Relaxed structures from a DFT study of these cases:
- solid Ru(C9H15O2)3 (C9H15O2 has SMILES CCCCC(C(C)=O)=C(C)[O-]); molecular crystal, 2 formula units per primitive cell, hypothetical packing copied from the Co analogue
- gaseous Ru(C9H15O2)3 (C9H15O2 has SMILES CCCCC(C(C)=O)=C(C)[O-]); 2 formula units per primitive cell, hypothetical packing copied from the Co analogue

They can include metastable forms, forms that only their symmetry keeps from distorting, and reference structures, such as a clean host or a free molecule. Many lattices were held, and may come from another functional.

The crystal (Ru(C9H15O2)3, net moment 2 μB), relaxed in rev-vdW-DF2 with the lattice free:
{"group": "P-1", "cell": {"a": 7.775, "b": 11.787, "c": 15.426, "alpha": 82.65, "beta": 76.17, "gamma": 79.93}, "sites": [["C", "2i", 0.0159, 0.8582, 0.7815], ["C", "2i", 0.0189, 0.284, 0.5303], ["C", "2i", 0.0393, 0.5086, 0.7914], ["C", "2i", 0.0529, 0.1629, 0.1259], ["C", "2i", 0.0684, 0.7672, 0.9317], ["C", "2i", 0.0717, 0.6446, 0.5411], ["C", "2i", 0.1103, 0.4582, 0.1277], ["C", "2i", 0.1322, 0.1421, 0.7535], ["C", "2i", 0.1645, 0.398, 0.8111], ["C", "2i", 0.1884, 0.8394, 0.9603], ["C", "2i", 0.2052, 0.812, 0.7372], ["C", "2i", 0.2242, 0.2514, 0.499], ["C", "2i", 0.2261, 0.112, 0.0808], ["C", "2i", 0.2433, 0.0011, 0.5359], ["C", "2i", 0.2754, 0.0555, 0.4407], ["C", "2i", 0.2757, 0.6195, 0.5106], ["C", "2i", 0.2795, 0.1763, 0.4208], ["C", "2i", 0.2814, 0.1258, 0.98], ["C", "2i", 0.2962, 0.3548, 0.7265], ["C", "2i", 0.3014, 0.7699, 0.0233], ["C", "2i", 0.3279, 0.1372, 0.752], ["C", "2i", 0.3324, 0.2292, 0.3329], ["C", "2i", 0.3448, 0.6536, 0.2454], ["C", "2i", 0.3639, 0.3538, 0.317], ["C", "2i", 0.4087, 0.2378, 0.741], ["C", "2i", 0.413, 0.7649, 0.249], ["C", "2i", 0.4455, 0.6772, 0.9775], ["H", "2i", 0.0094, 0.667, 0.4099], ["H", "2i", 0.0129, 0.274, 0.0077], ["H", "2i", 0.0183, 0.5615, 0.5602], ["H", "2i", 0.0202, 0.5035, 0.2646], ["H", "2i", 0.0357, 0.691, 0.6024], ["H", "2i", 0.0434, 0.7954, 0.4471], ["H", "2i", 0.0555, 0.4522, 0.069], ["H", "2i", 0.0575, 0.1224, 0.8228], ["H", "2i", 0.0686, 0.2257, 0.7277], ["H", "2i", 0.0837, 0.3297, 0.8439], ["H", "2i", 0.1025, 0.9133, 0.9942], ["H", "2i", 0.1048, 0.0266, 0.5733], ["H", "2i", 0.1146, 0.0746, 0.7148], ["H", "2i", 0.1179, 0.5804, 0.7667], ["H", "2i", 0.1523, 0.6947, 0.8961], ["H", "2i", 0.1759, 0.1102, 0.9486], ["H", "2i", 0.1897, 0.374, 0.1419], ["H", "2i", 0.2017, 0.5235, 0.1083], ["H", "2i", 0.209, 0.7936, 0.6686], ["H", "2i", 0.2115, 0.7295, 0.0813], ["H", "2i", 0.2156, 0.6743, 0.2257], ["H", "2i", 0.2195, 0.351, 0.6754], ["H", "2i", 0.2395, 0.4124, 0.8605], ["H", "2i", 0.2398, 0.4131, 0.3403], ["H", "2i", 0.2624, 0.7342, 0.7737], ["H", "2i", 0.266, 0.9068, 0.5342], ["H", "2i", 0.2766, 0.8775, 0.9004], ["H", "2i", 0.278, 0.2068, 0.5564], ["H", "2i", 0.2843, 0.3316, 0.4814], ["H", "2i", 0.2916, 0.8785, 0.733], ["H", "2i", 0.308, 0.2149, 0.9566], ["H", "2i", 0.3165, 0.5644, 0.4543], ["H", "2i", 0.325, 0.6044, 0.3118], ["H", "2i", 0.3341, 0.7001, 0.4878], ["H", "2i", 0.3342, 0.0246, 0.5734], ["H", "2i", 0.3371, 0.5734, 0.5652], ["H", "2i", 0.3642, 0.8297, 0.051], ["H", "2i", 0.3837, 0.4204, 0.697], ["H", "2i", 0.3872, 0.6097, 0.9557], ["H", "2i", 0.4036, 0.0654, 0.9567], ["H", "2i", 0.4125, 0.3749, 0.2448], ["H", "2i", 0.4387, 0.5973, 0.1977], ["H", "2i", 0.4635, 0.3691, 0.3529], ["H", "2i", 0.4677, 0.3673, 0.9775], ["H", "2i", 0.4688, 0.2834, 0.0824], ["O", "2i", 0.0682, 0.0756, 0.2747], ["O", "2i", 0.2983, 0.8559, 0.2404], ["O", "2i", 0.3014, 0.9805, 0.3826], ["O", "2i", 0.3467, 0.051, 0.119], ["O", "2i", 0.3644, 0.1802, 0.2586], ["O", "2i", 0.4067, 0.0317, 0.7658], ["Ru", "2i", 0.3287, 0.0194, 0.2514]]}

A free molecule (27 C, 45 H, 6 O and 1 Ru atoms, net moment 1 μB), relaxed in rev-vdW-DF2:
79
pbc="F F F"
H 3.745 -0.786 -2.527
H 2.878 0.147 -3.762
H 2.295 -1.484 -3.296
H 0.657 3.649 0.742
H 1.635 4.038 -0.708
H 2.42 3.376 0.738
H 3.443 -1.365 2.333
H 2.798 -1.542 3.993
H 3.344 0.046 3.422
H -1.925 1.218 4.398
H -2.08 -0.516 4.727
H -3.006 0.22 3.384
H -4.793 -0.269 -1.289
H -4.291 -1.073 -2.789
H -3.619 0.535 -2.364
H -0.861 -4.852 0.566
H -2.222 -5.143 -0.563
H -2.549 -4.634 1.105
H 3.713 5.566 -2.555
H 4.95 4.468 -1.904
H 5.306 5.45 -3.336
H 1.075 4.403 3.627
H 2.851 4.427 3.521
H 2.054 4.405 5.111
H -5.145 -4.727 -4.919
H -6.187 -6.021 -4.283
H -4.419 -6.15 -4.141
H 3.631 2.799 -1.119
H 4.064 1.469 -2.171
H -0.049 0.011 5.475
H 1.666 -0.093 5.129
H -4.26 -3.962 -0.304
H -4.975 -2.56 -1.065
H 4.807 3.061 -3.998
H 3.649 4.198 -4.694
H 1.956 2.123 3.03
H 2.96 2.115 4.492
H -6.186 -4.056 -2.711
H -5.468 -5.471 -1.937
H 2.01 3.652 -2.857
H 2.403 2.284 -3.891
H 0.935 2.179 5.927
H -0.096 2.347 4.5
H -3.167 -4.6 -2.489
H -3.884 -3.189 -3.257
O 0.939 -0.807 -1.455
O 0.223 1.37 0.223
O 1.384 -0.892 1.285
O -1.379 -0.284 1.74
O -1.807 -0.238 -1.022
O -0.631 -2.516 0.196
C 1.864 0.004 -1.831
C 1.256 1.916 -0.349
C 1.465 -0.609 2.548
C -0.942 -0.065 2.937
C -2.785 -1.05 -1.207
C -1.765 -3.05 -0.132
C 2.089 1.31 -1.31
C 0.411 -0.13 3.363
C -2.841 -2.403 -0.772
C 2.743 -0.554 -2.926
C 1.505 3.331 0.123
C 2.841 -0.883 3.113
C -2.05 0.235 3.921
C -3.938 -0.435 -1.966
C -1.855 -4.509 0.256
C 4.519 4.867 -2.834
C 2 4.012 4.083
C -5.267 -5.448 -4.094
C 3.226 2.13 -1.894
C 0.726 0.351 4.769
C -4.086 -3.212 -1.093
C 3.986 3.756 -3.74
C 2.006 2.484 4.073
C -5.312 -4.733 -2.745
C 2.828 2.96 -3.128
C 0.841 1.888 4.864
C -4.045 -3.93 -2.452
Ru -0.21 -0.563 0.159

A free molecule (27 C, 45 H, 6 O and 1 Ru atoms, net moment 1 μB), relaxed in rev-vdW-DF2:
79
pbc="F F F"
H -1.969 2.244 2.886
H -0.364 1.632 3.385
H -1.801 0.572 3.449
H -2.58 0.043 -2.772
H -3.691 0.922 -1.677
H -3.524 -0.839 -1.541
H 0.323 -3.446 1.266
H 1.098 -4.543 0.082
H -0.604 -4.082 -0.12
H 1.485 -1.973 -4.753
H 3.033 -2.481 -4.055
H 2.731 -0.746 -4.381
H 0.844 4.519 -1.918
H 2.483 5.109 -1.501
H 1.167 5.259 -0.323
H 5.473 2.201 1.178
H 4.929 0.537 1.567
H 4.464 1.911 2.608
H -4.348 -3.754 2.181
H -3.338 -4.457 0.896
H -2.575 -3.693 2.31
H -3.236 -4.212 -4.171
H -3 -2.451 -4.107
H -3.957 -3.267 -2.848
H 1.602 5.19 4.881
H 1.192 3.501 5.258
H 0.309 4.368 3.981
H -3.624 1.078 1.909
H -4.16 0.39 0.389
H 1.589 -4.049 -3.428
H 0.696 -4.672 -2.054
H 4.411 4.054 1.553
H 3.578 5.09 0.411
H -4.231 -2.239 0.147
H -2.467 -2.172 0.31
H -1.664 -2.702 -1.982
H -1.905 -4.458 -2.03
H 3.294 3.583 3.886
H 1.993 2.782 2.983
H -4.51 -1.136 2.358
H -2.762 -1.19 2.626
H -0.647 -4.591 -4.18
H -0.49 -2.828 -4.211
H 1.493 4.977 1.832
H 2.878 5.708 2.655
O 0.282 1.051 1.181
O -0.663 0.227 -1.409
O 0.892 -1.431 0.178
O 1.937 -0.295 -2.186
O 1.212 2.299 -1.176
O 2.904 0.632 0.332
C -0.978 0.941 1.463
C -1.807 0.281 -0.803
C 0.8 -2.489 -0.575
C 1.719 -1.472 -2.652
C 1.896 3.23 -0.585
C 3.389 1.751 0.736
C -2.006 0.521 0.58
C 1.089 -2.546 -1.953
C 2.876 3.04 0.411
C -1.3 1.368 2.878
C -2.973 0.09 -1.748
C 0.382 -3.715 0.205
C 2.273 -1.682 -4.042
C 1.581 4.611 -1.111
C 4.641 1.595 1.568
C -3.419 -3.618 1.605
C -3.068 -3.362 -3.49
C 1.302 4.227 4.438
C -3.389 0.297 1.168
C 0.769 -3.808 -2.732
C 3.42 4.264 1.123
C -3.406 -2.271 0.883
C -1.797 -3.559 -2.666
C 2.316 3.754 3.398
C -3.534 -1.086 1.842
C -0.546 -3.7 -3.534
C 2.49 4.753 2.254
Ru 1.094 0.416 -0.517
